Relaxed structures from a DFT study of these cases:
- bis(cyclopentadienyl)dimethylhafnium adsorbed on amorphous WO3 with 4.1 OH per nm² (a model of tungsten's native oxide)
- the reaction O-H* + HfCp2Me2 → O-Hf(C5H5)2Me* + CH4 (HfCp2Me2 = bis(cyclopentadienyl)dimethylhafnium) on amorphous WO3 with 4.1 OH per nm² (a model of tungsten's native oxide)
- the reaction HfCp2Me2 → Hf(C5H5)2Me* + Me* (HfCp2Me2 = bis(cyclopentadienyl)dimethylhafnium) on amorphous WO3 with 4.1 OH per nm² (a model of tungsten's native oxide)
- the reaction O-H* + HfCp2Me2 → O-Hf(C5H5)Me2* + CpH (HfCp2Me2 = bis(cyclopentadienyl)dimethylhafnium) on amorphous WO3 with 4.1 OH per nm² (a model of tungsten's native oxide)

They can include metastable forms and reference structures, such as a clean host or a free molecule. Learned potentials proposed many of the starting structures, and made any amorphous part.

A slab (C12H22HfO75W24), relaxed in r2SCAN+rVV10 with the first 41 atoms held:
134
Lattice="13 0 0 -6.5 11.2583 0 0 0 32.5" pbc="T T F"
O 9.265 6.312 6
O 4.03 7.802 6.834
O 5.082 1.396 6.901
O 6.802 7.093 6.996
W 8.525 6.497 7.505
O 9.619 2.319 7.848
W 5.19 7.299 7.954
O -4.59 11.031 8.09
O 8.461 4.839 8.161
O -3.351 7.589 8.39
W 5.209 1.922 8.495
O -0.436 8.037 8.542
O 4.078 3.421 8.591
O 6.772 2.964 8.651
O 0 2.267 8.779
O 4.562 5.848 8.786
O 1.914 5.646 9.039
W 8.707 3.062 9.056
O 5.324 8.605 9.173
O 6.236 0.538 9.312
O -2.498 9.728 9.434
O 3.776 1.086 9.534
O 7.17 6.813 9.628
W -1.751 8.041 9.59
W 3.144 4.679 9.686
W -3.952 10.958 9.659
O -5.116 9.355 10.006
O -2.032 6.262 10.066
O 8.383 1.628 10.191
O 9.856 3.882 10.182
O 2.038 3.284 10.321
W 0.402 2.379 10.408
O 1.269 0.734 10.642
W 6.707 8.163 10.662
O -0.513 4.042 10.75
W 7.045 0.512 11.014
O 11.819 1.503 11.228
O 2.555 7.682 11.188
O 1.342 10.29 11.179
O 3.686 5.254 11.292
O -0.996 8.367 11.286
O 5.67 9.84 11.302
W -1.928 4.939 11.445
O 5.27 7.302 11.634
O 5.386 0.159 11.756
O -3.49 10.382 11.786
O 9.238 5.72 12.019
O 7.749 7.882 12.194
W 5.12 11.238 12.219
O -0.997 6.109 12.425
W 3.576 7.047 12.378
O 7.27 1.65 12.52
O 3.249 1.676 12.586
O 3.458 10.991 12.727
O 0.564 2.698 12.81
O 10.646 3.735 12.776
W 3.887 0.147 12.947
W -0.695 8.19 13.168
O -2.702 7.707 13.346
O 1.027 8.804 13.281
W 8.771 6.811 13.351
O 2.312 6.1 13.528
O 3.62 8.488 13.538
O -1.368 9.693 13.74
O 6.132 11.186 13.655
O 4.618 5.858 14.077
O 7.261 5.904 14.051
O 5.302 0.96 14.227
W 6.798 1.926 14.335
O 6.114 3.525 14.294
O 8.674 2.894 14.402
O 2.557 3.589 14.353
W 2.394 9.816 14.361
O 7.928 0.041 14.471
W 0.723 3.193 14.476
O -3.721 10.939 14.522
O 11.068 1.838 14.639
O 9.71 5.46 14.613
W 10.204 3.723 14.689
O -0.766 4.233 14.703
H -0.714 6.212 14.719
O -0.49 7.162 14.724
O 8.245 8.219 14.838
W 3.036 5.29 15.097
O 3.97 10.529 15.313
W 6.063 5.51 15.424
O 0.52 1.73 15.467
W 11.791 0.503 15.649
W -4.646 9.818 15.611
O 1.876 8.982 15.779
O 1.342 4.6 16.014
O 4.41 4.634 16.117
H 2.296 7.604 16.118
O 6.713 10.467 16.112
O 7.029 1.888 16.22
O 2.773 6.72 16.193
O 6.023 6.993 16.243
O 10.326 3.569 16.533
H 0.768 5.174 16.545
O 7.101 4.546 16.612
H 7.162 3.562 16.659
H -0.243 9.943 16.675
H 7.169 1.1 16.783
H 0.103 7.417 16.879
O -3.729 9.616 17.029
H 10.663 2.817 17.058
O 11.378 1.08 17.208
C -0.043 10.427 17.62
H 2.177 10.728 17.593
C -0.083 7.174 17.914
C 1.227 10.864 18.088
H -2.163 7.932 18.194
H 1.826 6.248 18.606
C -1.286 7.46 18.612
H 3.178 8.477 18.625
H -2.058 10.52 18.556
C -1.001 10.727 18.62
C 0.815 6.556 18.822
C 7.54 0.177 19.37
Hf 0.5 8.947 19.546
C 2.722 8.695 19.598
C 6.172 0.096 19.693
C -1.12 7.036 19.947
H 8.322 0.564 20.005
H 3.208 9.599 19.98
C 0.174 6.482 20.077
H 2.991 7.866 20.262
H 5.719 0.43 20.614
H -1.845 7.138 20.74
H 0.61 6.099 20.987
C 0.189 9.21 21.743
H -0.854 9.396 22.023
H 0.772 10.06 22.114
H 0.509 8.321 22.296

A slab (C12H22HfO75W24), relaxed in r2SCAN+rVV10 with the first 41 atoms held:
134
Lattice="13 0 0 -6.5 11.2583 0 0 0 32.5" pbc="T T F"
O 9.265 6.312 6
O 4.03 7.802 6.834
O 5.082 1.396 6.901
O 6.802 7.093 6.996
W 8.525 6.497 7.505
O 9.619 2.319 7.848
W 5.19 7.299 7.954
O -4.59 11.031 8.09
O 8.461 4.839 8.161
O -3.351 7.589 8.39
W 5.209 1.922 8.495
O -0.436 8.037 8.542
O 4.078 3.421 8.591
O 6.772 2.964 8.651
O 0 2.267 8.779
O 4.562 5.848 8.786
O 1.914 5.646 9.039
W 8.707 3.062 9.056
O 5.324 8.605 9.173
O 6.236 0.538 9.312
O -2.498 9.728 9.434
O 3.776 1.086 9.534
O 7.17 6.813 9.628
W -1.751 8.041 9.59
W 3.144 4.679 9.686
W -3.952 10.958 9.659
O -5.116 9.355 10.006
O -2.032 6.262 10.066
O 8.383 1.628 10.191
O 9.856 3.882 10.182
O 2.038 3.284 10.321
W 0.402 2.379 10.408
O 1.269 0.734 10.642
W 6.707 8.163 10.662
O -0.513 4.042 10.75
W 7.045 0.512 11.014
O 11.819 1.503 11.228
O 2.555 7.682 11.188
O 1.342 10.29 11.179
O 3.686 5.254 11.292
O -0.996 8.367 11.286
O 5.685 9.84 11.299
W -1.928 4.939 11.442
O 5.267 7.312 11.645
O 5.391 0.147 11.757
O -3.491 10.381 11.778
O 9.236 5.707 12.028
O 7.75 7.874 12.197
W 5.133 11.236 12.22
O -0.999 6.107 12.426
W 3.569 7.047 12.384
O 7.241 1.685 12.505
O 3.259 1.675 12.581
O 3.474 10.981 12.708
O 0.581 2.712 12.816
O 10.653 3.723 12.766
W 3.884 0.14 12.943
W -0.705 8.185 13.173
O -2.707 7.692 13.35
O 1.016 8.804 13.303
W 8.762 6.803 13.355
O 2.317 6.075 13.511
O 3.583 8.473 13.571
O -1.388 9.686 13.735
O 6.14 11.175 13.665
O 4.627 5.855 14.091
O 7.261 5.887 14.061
O 5.302 0.945 14.226
W 6.798 1.91 14.322
O 7.952 0.069 14.434
O 8.662 2.895 14.36
O 6.098 3.503 14.365
O 2.581 3.582 14.38
W 2.367 9.802 14.401
W 0.734 3.196 14.487
O -3.733 10.94 14.509
O 11.053 1.81 14.622
O 9.715 5.444 14.627
W 10.199 3.703 14.666
O -0.78 4.204 14.711
H -0.694 6.205 14.724
O -0.496 7.159 14.724
O 8.25 8.205 14.849
W 3.036 5.292 15.104
O 3.968 10.508 15.319
W 6.062 5.511 15.444
O 0.515 1.729 15.463
W 11.788 0.485 15.636
W -4.648 9.816 15.606
O 1.792 9.067 15.84
O 1.324 4.63 15.981
O 6.711 10.461 16.119
O 7.087 1.834 16.223
O 4.404 4.671 16.156
O 2.757 6.756 16.151
H 2.15 7.535 16.196
O 6.049 6.998 16.256
O 10.284 3.506 16.519
H 0.707 5.175 16.508
H 7.519 1.079 16.635
O 7.12 4.55 16.626
H 7.205 3.572 16.661
H -1.75 5.939 16.839
H 10.653 2.727 16.988
O -3.723 9.629 17.017
O 11.379 1.09 17.191
H -0.227 8.103 17.282
C -0.963 6.022 17.571
H -3.962 6.862 17.595
C -0.163 7.166 17.814
C -0.594 5.025 18.519
H -1.018 4.036 18.603
C 9.084 6.712 18.664
H 9.399 4.517 18.835
C 0.7 6.873 18.893
H -1.746 9.596 19.003
C 9.271 5.471 19.324
C 0.443 5.554 19.321
H 1.415 7.552 19.332
H -4.198 8.766 19.464
C -4.06 7.714 19.651
Hf -1.701 6.854 19.796
C -1.404 9.068 19.9
H -0.347 9.318 20.043
H 0.935 5.045 20.135
C 9.254 5.711 20.715
H -1.963 9.485 20.745
C -3.946 7.097 20.915
H 9.395 4.974 21.49
C -0.953 6.373 21.848
H -3.974 7.599 21.87
H 0.066 6.757 21.978
H -0.918 5.302 22.075
H -1.582 6.837 22.614

A slab (C12H22HfO75W24), relaxed in r2SCAN+rVV10 with the first 41 atoms held:
134
Lattice="13 0 0 -6.5 11.2583 0 0 0 32.5" pbc="T T F"
O 9.265 6.312 6
O 4.03 7.802 6.834
O 5.082 1.396 6.901
O 6.802 7.093 6.996
W 8.525 6.497 7.505
O 9.619 2.319 7.848
W 5.19 7.299 7.954
O -4.59 11.031 8.09
O 8.461 4.839 8.161
O -3.351 7.589 8.39
W 5.209 1.922 8.495
O -0.436 8.037 8.542
O 4.078 3.421 8.591
O 6.772 2.964 8.651
O 0 2.267 8.779
O 4.562 5.848 8.786
O 1.914 5.646 9.039
W 8.707 3.062 9.056
O 5.324 8.605 9.173
O 6.236 0.538 9.312
O -2.498 9.728 9.434
O 3.776 1.086 9.534
O 7.17 6.813 9.628
W -1.751 8.041 9.59
W 3.144 4.679 9.686
W -3.952 10.958 9.659
O -5.116 9.355 10.006
O -2.032 6.262 10.066
O 8.383 1.628 10.191
O 9.856 3.882 10.182
O 2.038 3.284 10.321
W 0.402 2.379 10.408
O 1.269 0.734 10.642
W 6.707 8.163 10.662
O -0.513 4.042 10.75
W 7.045 0.512 11.014
O 11.819 1.503 11.228
O 2.555 7.682 11.188
O 1.342 10.29 11.179
O 3.686 5.254 11.292
O -0.996 8.367 11.286
O 5.687 9.835 11.313
W -1.931 4.937 11.453
O 5.277 7.295 11.639
O 5.383 0.144 11.771
O -3.504 10.4 11.814
O 9.236 5.74 12.02
O 7.755 7.891 12.189
W 5.115 11.233 12.219
O -1 6.11 12.441
W 3.58 7.043 12.368
O 7.213 1.686 12.489
O 3.278 1.686 12.646
O 3.46 10.956 12.702
O 10.612 3.746 12.77
O 0.64 2.81 12.861
W 3.903 0.141 12.968
W -0.699 8.141 13.185
O 1.021 8.723 13.264
W 8.744 6.802 13.36
O -2.715 7.675 13.448
O 2.353 6 13.459
O 3.582 8.442 13.573
O -1.374 9.655 13.73
O 6.108 11.205 13.672
O 7.222 5.901 14.037
O 4.625 5.854 14.097
O 5.323 0.927 14.283
W 6.798 1.947 14.318
O 8.606 2.892 14.319
O 6.047 3.518 14.307
O 7.905 -0.001 14.392
W 2.35 9.769 14.403
W 0.702 3.227 14.545
O 10.908 1.759 14.645
O 9.635 5.442 14.638
O -3.73 10.935 14.563
O 2.582 3.485 14.743
W 10.14 3.716 14.704
O -0.929 4.041 14.773
O -0.462 7.164 14.796
O 8.159 8.24 14.819
W 3.055 5.307 15.094
H 0.427 5.769 15.343
O 3.916 10.453 15.331
O 0.403 1.754 15.501
O 1.07 5.035 15.512
W 6.07 5.497 15.458
H -1.034 7.398 15.581
W -4.729 9.83 15.593
W 11.695 0.49 15.652
O 1.735 8.981 15.809
O 6.633 10.448 16.094
O 7.159 1.881 16.195
O 4.424 4.688 16.178
O 2.832 6.742 16.204
H 2.247 7.55 16.152
O 6.073 6.978 16.283
H -1.826 8.649 16.259
H -0.455 10.28 16.416
O 10.127 3.498 16.546
H 7.245 3.541 16.622
O 7.153 4.525 16.598
H 6.834 1.157 16.764
H 4.275 0.972 16.944
H 10.468 2.736 17.056
H -2.517 7.241 17.128
O -3.878 9.601 17.072
O 11.287 1.054 17.216
C -1.815 8.077 17.191
H -0.806 7.72 17.422
C -0.65 10.717 17.383
C 4.917 0.485 17.664
H 2.202 0.63 18.375
C -0.044 10.329 18.604
H 0.708 9.563 18.716
Hf -2.453 9.669 18.824
C 4.969 0.753 19.054
H -5.233 10.566 19.064
C -4.278 11.096 19.131
H 8.641 7.176 19.345
H -1.739 6.605 19.396
H 4.373 1.484 19.576
C -0.578 11.147 19.629
C -2.22 7.407 19.932
C -3.605 7.706 19.91
H 2.257 0.325 20.112
H -0.307 11.111 20.672
C -1.581 8.349 20.758
C -3.823 8.816 20.753
H -0.524 8.388 20.973
H -4.772 9.283 20.953
C -2.573 9.236 21.258
H -2.41 10.067 21.927

A slab (C12H22HfO75W24), relaxed in r2SCAN+rVV10 with the first 41 atoms held:
134
Lattice="13 0 0 -6.5 11.2583 0 0 0 32.5" pbc="T T F"
O 9.265 6.312 6
O 4.03 7.802 6.834
O 5.082 1.396 6.901
O 6.802 7.093 6.996
W 8.525 6.497 7.505
O 9.619 2.319 7.848
W 5.19 7.299 7.954
O -4.59 11.031 8.09
O 8.461 4.839 8.161
O -3.351 7.589 8.39
W 5.209 1.922 8.495
O -0.436 8.037 8.542
O 4.078 3.421 8.591
O 6.772 2.964 8.651
O 0 2.267 8.779
O 4.562 5.848 8.786
O 1.914 5.646 9.039
W 8.707 3.062 9.056
O 5.324 8.605 9.173
O 6.236 0.538 9.312
O -2.498 9.728 9.434
O 3.776 1.086 9.534
O 7.17 6.813 9.628
W -1.751 8.041 9.59
W 3.144 4.679 9.686
W -3.952 10.958 9.659
O -5.116 9.355 10.006
O -2.032 6.262 10.066
O 8.383 1.628 10.191
O 9.856 3.882 10.182
O 2.038 3.284 10.321
W 0.402 2.379 10.408
O 1.269 0.734 10.642
W 6.707 8.163 10.662
O -0.513 4.042 10.75
W 7.045 0.512 11.014
O 11.819 1.503 11.228
O 2.555 7.682 11.188
O 1.342 10.29 11.179
O 3.686 5.254 11.292
O -0.996 8.367 11.286
O 5.678 9.84 11.305
W -1.929 4.939 11.445
O 5.268 7.305 11.638
O 5.388 0.154 11.759
O -3.491 10.387 11.786
O 9.238 5.717 12.019
O 7.749 7.877 12.19
W 5.124 11.238 12.221
O -0.999 6.109 12.427
W 3.574 7.045 12.379
O 7.259 1.661 12.513
O 3.259 1.681 12.586
O 3.464 10.985 12.719
O 0.565 2.706 12.828
O 10.649 3.735 12.777
W 3.888 0.148 12.947
W -0.699 8.186 13.17
O 1.021 8.794 13.282
W 8.767 6.808 13.351
O -2.706 7.703 13.35
O 2.316 6.08 13.518
O 3.603 8.478 13.552
O -1.374 9.69 13.74
O 6.129 11.187 13.664
O 4.624 5.855 14.081
O 7.262 5.894 14.051
O 5.305 0.955 14.236
W 6.798 1.927 14.332
O 6.105 3.523 14.305
O 7.929 0.042 14.446
O 8.666 2.903 14.387
O 2.559 3.577 14.389
W 2.382 9.809 14.375
W 0.719 3.198 14.493
O -3.731 10.946 14.515
O 11.052 1.831 14.643
O 9.709 5.461 14.617
W 10.198 3.723 14.689
O -0.778 4.23 14.717
H -0.727 6.211 14.72
O -0.495 7.158 14.73
O 8.224 8.222 14.819
W 3.041 5.291 15.098
O 3.958 10.517 15.318
W 6.066 5.505 15.428
O 0.503 1.737 15.482
W -4.661 9.819 15.595
W 11.777 0.498 15.652
O 1.824 8.999 15.791
O 1.328 4.636 16.007
O 4.409 4.647 16.131
H 2.246 7.589 16.099
O 6.703 10.469 16.119
O 7.064 1.873 16.212
O 2.777 6.741 16.167
O 6.035 6.99 16.247
O 10.305 3.563 16.535
H 0.758 5.238 16.507
O 7.106 4.54 16.616
H -0.581 10.062 16.623
H 7.172 3.558 16.665
H 7.124 1.065 16.76
H -0.161 7.718 16.941
O -3.731 9.604 17
H 10.635 2.805 17.057
O 11.364 1.073 17.211
C -0.364 10.583 17.544
H 1.837 10.262 17.815
C -0.154 7.433 17.982
H 4.146 0.106 18.152
C 0.917 10.699 18.169
C 5.205 0.031 18.342
H -2.3 6.993 18.38
H 1.989 7.673 18.571
C -1.284 7.048 18.74
C 0.974 7.427 18.845
C 7.254 0.213 19.343
C 5.893 0.568 19.449
H -3.335 9.261 19.525
Hf -0.49 9.273 19.653
H 8.032 0.459 20.049
C -0.854 6.793 20.063
C 0.538 7.017 20.126
H 5.447 1.124 20.259
C -2.611 9.403 20.333
H -2.815 10.382 20.779
H -1.487 6.505 20.887
H 1.157 6.916 21.002
H -2.82 8.641 21.091
H 1.513 9.52 21.696
C 0.419 9.575 21.673
H 0.139 10.553 22.078
H 0.049 8.811 22.365

A slab (C12H22HfO75W24), relaxed in r2SCAN+rVV10 with the first 41 atoms held:
134
Lattice="13 0 0 -6.5 11.2583 0 0 0 32.5" pbc="T T F"
O 9.265 6.312 6
O 4.03 7.802 6.834
O 5.082 1.396 6.901
O 6.802 7.093 6.996
W 8.525 6.497 7.505
O 9.619 2.319 7.848
W 5.19 7.299 7.954
O -4.59 11.031 8.09
O 8.461 4.839 8.161
O -3.351 7.589 8.39
W 5.209 1.922 8.495
O -0.436 8.037 8.542
O 4.078 3.421 8.591
O 6.772 2.964 8.651
O 0 2.267 8.779
O 4.562 5.848 8.786
O 1.914 5.646 9.039
W 8.707 3.062 9.056
O 5.324 8.605 9.173
O 6.236 0.538 9.312
O -2.498 9.728 9.434
O 3.776 1.086 9.534
O 7.17 6.813 9.628
W -1.751 8.041 9.59
W 3.144 4.679 9.686
W -3.952 10.958 9.659
O -5.116 9.355 10.006
O -2.032 6.262 10.066
O 8.383 1.628 10.191
O 9.856 3.882 10.182
O 2.038 3.284 10.321
W 0.402 2.379 10.408
O 1.269 0.734 10.642
W 6.707 8.163 10.662
O -0.513 4.042 10.75
W 7.045 0.512 11.014
O 11.819 1.503 11.228
O 2.555 7.682 11.188
O 1.342 10.29 11.179
O 3.686 5.254 11.292
O -0.996 8.367 11.286
O 5.684 9.837 11.305
W -1.932 4.935 11.443
O 5.269 7.303 11.639
O 5.387 0.153 11.755
O -3.494 10.381 11.771
O 9.229 5.721 12.019
O 7.745 7.89 12.207
W 5.134 11.237 12.221
O -1.005 6.104 12.423
W 3.574 7.049 12.38
O 7.247 1.677 12.503
O 3.253 1.683 12.57
O 3.476 10.982 12.718
O 0.575 2.714 12.815
O 10.62 3.733 12.776
W 3.882 0.149 12.932
W -0.692 8.191 13.168
W 8.766 6.81 13.349
O 1.025 8.799 13.29
O -2.703 7.696 13.361
O 2.315 6.081 13.516
O 3.601 8.477 13.555
O -1.379 9.69 13.733
O 6.139 11.192 13.665
O 4.618 5.866 14.094
O 7.262 5.91 14.07
O 5.293 0.963 14.222
W 6.786 1.93 14.326
O 6.102 3.534 14.302
O 7.936 0.049 14.407
O 8.65 2.885 14.447
O 2.561 3.587 14.403
W 2.384 9.82 14.381
W 0.719 3.211 14.482
O -3.752 10.949 14.485
O 11.051 1.835 14.641
O 9.699 5.453 14.619
W 10.193 3.717 14.693
O -0.788 4.231 14.696
H -0.712 6.201 14.69
O -0.469 7.146 14.711
O -4.734 8.227 14.876
W 3.029 5.309 15.106
O 3.976 10.524 15.312
W 6.058 5.502 15.435
O 0.507 1.753 15.473
W 11.788 0.504 15.645
W -4.633 9.835 15.613
O 1.832 9.046 15.818
O 1.296 4.665 15.985
O 4.393 4.656 16.141
H 2.25 7.619 16.135
O 6.738 10.49 16.123
O 6.988 1.771 16.217
O 2.761 6.757 16.175
O 6.03 6.981 16.261
H 0.692 5.277 16.431
H -1.009 10.039 16.37
O 10.334 3.575 16.539
H -2.233 6.925 16.498
O 7.083 4.518 16.632
H 6.67 0.958 16.661
H 7.121 3.54 16.686
O -3.634 9.709 17.011
H 10.671 2.82 17.059
H 0.069 8.183 17.087
H 4.83 0.186 17.225
O 11.388 1.08 17.207
C -1.159 10.485 17.357
C -1.794 7.029 17.479
C -0.582 7.692 17.79
H -0.181 10.637 17.835
H 8.19 7.605 17.953
C -2.349 6.543 18.685
H -3.265 5.983 18.775
C -4.616 8.22 18.839
H 7.649 9.032 18.848
Hf -2.427 9.08 18.819
C -0.411 7.654 19.19
H 4.841 0.885 19.349
H 2.226 0.32 19.532
C -1.506 6.935 19.743
H 8.195 7.592 19.715
H 0.42 8.071 19.737
C 4.405 0.083 19.92
C -3.471 11.048 20.021
C -1.383 10.383 20.673
H -1.653 6.699 20.784
H -0.311 10.342 20.792
C -3.616 9.93 20.878
H -4.547 9.469 21.162
C -2.332 9.519 21.282
H -2.11 8.704 21.951

A slab (C12H22HfO75W24), relaxed in r2SCAN+rVV10 with the first 41 atoms held:
134
Lattice="13 0 0 -6.5 11.2583 0 0 0 32.5" pbc="T T F"
O 9.265 6.312 6
O 4.03 7.802 6.834
O 5.082 1.396 6.901
O 6.802 7.093 6.996
W 8.525 6.497 7.505
O 9.619 2.319 7.848
W 5.19 7.299 7.954
O -4.59 11.031 8.09
O 8.461 4.839 8.161
O -3.351 7.589 8.39
W 5.209 1.922 8.495
O -0.436 8.037 8.541
O 4.078 3.421 8.591
O 6.772 2.964 8.651
O 0 2.267 8.779
O 4.562 5.848 8.786
O 1.914 5.646 9.039
W 8.707 3.062 9.056
O 5.324 8.605 9.173
O 6.236 0.538 9.312
O -2.498 9.728 9.434
O 3.776 1.086 9.534
O 7.17 6.813 9.628
W -1.751 8.041 9.59
W 3.144 4.679 9.686
W -3.952 10.958 9.659
O -5.116 9.355 10.006
O -2.032 6.262 10.066
O 8.383 1.628 10.191
O 9.856 3.882 10.182
O 2.038 3.284 10.321
W 0.402 2.379 10.408
O 1.269 0.734 10.642
W 6.707 8.163 10.662
O -0.513 4.042 10.75
W 7.045 0.512 11.014
O 11.819 1.503 11.228
O 2.555 7.682 11.188
O 1.342 10.29 11.179
O 3.686 5.254 11.291
O -0.996 8.367 11.286
O 5.645 9.804 11.271
W -1.931 4.942 11.454
O 5.275 7.282 11.631
O 5.387 0.174 11.764
O -3.485 10.365 11.814
O 9.27 5.727 12.067
W 5.067 11.223 12.148
O 7.75 7.864 12.215
O -0.991 6.114 12.421
W 3.58 7.04 12.371
O 7.292 1.644 12.533
O 3.246 1.636 12.66
O 3.417 10.995 12.716
O 0.601 2.712 12.77
O 10.673 3.711 12.775
W 3.904 0.105 12.981
W -0.663 8.185 13.163
O 1.051 8.801 13.289
W 8.772 6.821 13.403
O -2.696 7.71 13.409
O 12.624 0.028 13.523
O 2.346 6.101 13.541
O 3.638 8.482 13.532
O -1.336 9.69 13.733
O 4.659 5.841 14.107
O 7.284 5.846 14.083
O 5.34 0.932 14.249
W 6.843 1.879 14.346
O 2.608 3.593 14.323
O 8.722 2.834 14.429
W 0.778 3.181 14.442
O 6.149 3.477 14.379
W 2.449 9.813 14.384
O 7.957 0.031 14.508
O 9.745 5.397 14.634
O -3.611 10.893 14.63
O 11.136 1.83 14.727
W 10.263 3.661 14.69
O -0.715 4.213 14.69
H -0.688 6.195 14.696
O -0.448 7.141 14.694
O 8.21 8.109 14.96
W 3.072 5.276 15.109
O 4.03 10.5 15.266
O 0.624 1.701 15.412
W 6.093 5.464 15.455
W 11.957 0.393 15.582
W -4.359 9.677 15.744
O 6.832 10.338 15.693
O 1.917 8.98 15.802
O 1.38 4.574 16.002
O 4.427 4.606 16.148
H 2.321 7.586 16.11
O 2.795 6.704 16.211
O 7.088 1.819 16.264
O 6.062 6.928 16.314
H 0.779 5.174 16.483
O 10.39 3.578 16.575
O -2.885 8.975 16.568
H -0.026 10.152 16.637
H 7.562 1.091 16.68
H 7.228 3.521 16.665
O 7.141 4.502 16.655
H 0.18 7.076 16.844
H 10.789 2.817 17.028
H -1.095 5.836 17.085
O 11.684 0.849 17.212
H 1.618 0.279 17.526
C -0.521 6.642 17.556
H 9.433 5.529 17.678
C -0.273 10.047 17.683
C -4.755 10.466 17.724
H 4.491 0.154 17.909
H 7.891 7.675 18.038
H -5.704 10.103 18.119
Hf -1.948 8.246 18.251
H 0.041 6.221 18.396
H 1.215 8.559 18.398
C -1.334 10.696 18.353
C -3.489 6.237 18.49
H -3.963 10.326 18.452
C 0.364 9.186 18.606
C 8.709 7.377 18.678
C -2.561 6.175 19.559
H -1.812 5.413 19.697
C -1.383 10.212 19.677
C -3.841 8.051 19.839
C -0.327 9.273 19.834
H -4.267 8.947 20.261
C -2.778 7.289 20.395
H -2.082 10.517 20.441
H -0.079 8.74 20.739
H -2.242 7.521 21.302

A slab (C11H18HfO75W24), relaxed in r2SCAN+rVV10 with the first 41 atoms held:
129
Lattice="13 0 0 -6.5 11.2583 0 0 0 32.5" pbc="T T F"
O 9.265 6.312 6
O 4.03 7.802 6.834
O 5.082 1.396 6.901
O 6.802 7.093 6.996
W 8.525 6.497 7.505
O 9.619 2.319 7.848
W 5.19 7.299 7.954
O -4.59 11.031 8.09
O 8.461 4.839 8.161
O -3.351 7.589 8.39
W 5.209 1.922 8.495
O -0.436 8.037 8.542
O 4.078 3.421 8.591
O 6.772 2.964 8.651
O 0 2.267 8.779
O 4.562 5.848 8.786
O 1.914 5.646 9.039
W 8.707 3.062 9.056
O 5.324 8.605 9.173
O 6.236 0.538 9.312
O -2.498 9.728 9.434
O 3.776 1.086 9.534
O 7.17 6.813 9.628
W -1.751 8.041 9.59
W 3.144 4.679 9.686
W -3.952 10.958 9.659
O -5.116 9.355 10.006
O -2.032 6.262 10.066
O 8.383 1.628 10.191
O 9.856 3.882 10.182
O 2.038 3.284 10.321
W 0.402 2.379 10.408
O 1.269 0.734 10.642
W 6.707 8.163 10.662
O -0.513 4.042 10.75
W 7.045 0.512 11.014
O 11.819 1.503 11.228
O 2.555 7.682 11.188
O 1.342 10.29 11.179
O 3.686 5.254 11.292
O -0.996 8.367 11.286
O 5.692 9.821 11.353
W -1.938 4.92 11.477
O 5.261 7.287 11.632
O 5.375 0.198 11.742
O -3.499 10.408 11.774
O 9.216 5.722 11.987
O 7.713 7.87 12.207
W 5.103 11.242 12.22
O -1.004 6.112 12.442
W 3.58 7.039 12.364
O 7.261 1.662 12.523
O 3.234 1.699 12.644
O 3.449 10.984 12.719
O 10.635 3.768 12.813
W 3.88 0.156 12.946
O 0.611 2.856 12.936
W -0.723 8.169 13.161
W 8.768 6.78 13.347
O -2.727 7.724 13.317
O 0.998 8.674 13.379
O 2.38 5.99 13.475
O 3.571 8.446 13.578
O 12.567 0.051 13.684
O -1.375 9.706 13.658
O 4.652 5.853 14.116
O 7.247 5.864 14.052
O 5.309 0.928 14.226
W 6.8 1.898 14.328
O 8.611 2.916 14.401
O 6.073 3.48 14.383
O 7.94 0.008 14.46
W 2.402 9.773 14.457
O -3.704 10.912 14.515
W 0.699 3.257 14.616
O 9.711 5.512 14.581
O 2.577 3.5 14.805
W 10.137 3.718 14.827
O -0.651 7.141 14.807
O 10.874 1.816 14.918
O -0.937 4.064 14.885
H -1.426 6.558 14.881
O 8.283 8.161 14.876
W 3.08 5.32 15.119
O 3.973 10.448 15.327
H 0.464 5.843 15.359
O 1.086 5.095 15.526
W 6.093 5.483 15.461
O 0.405 1.771 15.564
W -4.611 9.781 15.614
W 11.777 0.465 15.731
O 1.812 9 15.878
O 6.738 10.415 16.049
O 7.059 1.786 16.239
O 4.444 4.688 16.197
O 2.886 6.754 16.231
H 2.308 7.569 16.21
O 6.127 6.954 16.306
H 7.405 0.976 16.627
H 7.238 3.519 16.611
O 9.993 3.804 16.619
O 7.161 4.498 16.633
H 9.025 6.577 16.668
H -1.339 6.78 17.14
O -3.719 9.628 17.052
O 11.46 0.767 17.372
C -3.501 6.573 17.635
C -2.116 6.667 17.88
H -0.1 4.649 18.004
H 9.214 1.407 18.097
H -0.479 2.934 18.262
C -0.646 3.948 18.644
Hf 10.155 4.358 18.598
H 7.256 3.123 18.845
C 8.839 6.422 18.874
C 9.222 2.062 18.953
H 7.772 6.323 19.008
C 8.206 2.974 19.335
C -1.912 6.596 19.278
H -0.183 3.992 19.635
H 11.22 1.644 19.814
H -0.959 6.64 19.778
C 10.294 2.191 19.859
C -3.174 6.454 19.894
C 8.649 3.654 20.49
C 9.946 3.187 20.804
H 8.098 4.411 21.023
H -3.353 6.384 20.956
H 10.565 3.527 21.621
